Relaxed point defects in Ba2ZrO3 (Immm)

Each is one defect in a periodic cell, named by the atoms that it adds and removes. Nearby atoms may have rearranged, and its site needn't be the most stable one. Unless it was free, the lattice is the bulk crystal's, which may come from another functional.

One O vacancy (Ba18O26Zr9), relaxed in r2SCAN:
53
Lattice="-5.9236 -6.3597 -6.8719 5.9236 -6.3597 -6.8719 0 -25.439 -13.7438" pbc="T T T"
O -1.974 -31.799 -22.712
O 1.974 -31.799 -22.712
Ba 0 -29.707 -22.664
Zr -2.027 -31.799 -20.621
Zr 2.027 -31.799 -20.621
O -1.987 -29.68 -20.625
O 1.987 -29.68 -20.625
Ba 0 -29.708 -18.588
Ba -3.934 -29.624 -18.574
Ba 3.934 -29.624 -18.574
Ba 0 -25.439 -18.6
O -1.952 -27.545 -18.539
O 1.952 -27.545 -18.539
O 0 -25.439 -15.871
Ba -1.992 -23.276 -15.82
Ba 1.992 -23.276 -15.82
O -3.927 -21.214 -15.834
O 0 -21.214 -15.842
O 3.927 -21.214 -15.834
Ba -1.984 -19.079 -15.817
Ba 1.984 -19.079 -15.817
O 0 -16.944 -15.842
Zr 0 -25.439 -13.889
Zr -3.953 -21.2 -13.752
Zr 0 -21.197 -13.758
Zr 3.953 -21.2 -13.752
O -3.93 -19.079 -13.757
O 0 -19.079 -13.769
O 3.93 -19.079 -13.757
Zr 0 -16.962 -13.758
O 0 -23.337 -13.733
O 0 -14.821 -13.733
O 0 -21.184 -11.673
Ba -1.974 -19.079 -11.704
Ba 1.974 -19.079 -11.704
O -3.972 -16.973 -11.667
O 0 -16.975 -11.673
O 3.972 -16.973 -11.667
Ba -1.99 -14.894 -11.702
Ba 1.99 -14.894 -11.702
O -1.997 -10.584 -8.962
O 1.997 -10.584 -8.962
Ba 0 -12.719 -8.866
Ba -3.931 -8.522 -8.948
Ba 0 -8.451 -8.92
Ba 3.931 -8.522 -8.948
Zr -1.971 -10.599 -6.88
Zr 1.971 -10.599 -6.88
O -1.987 -8.478 -6.881
O 1.987 -8.478 -6.881
Ba 0 -8.45 -4.845
O -1.926 -6.36 -4.799
O 1.926 -6.36 -4.799
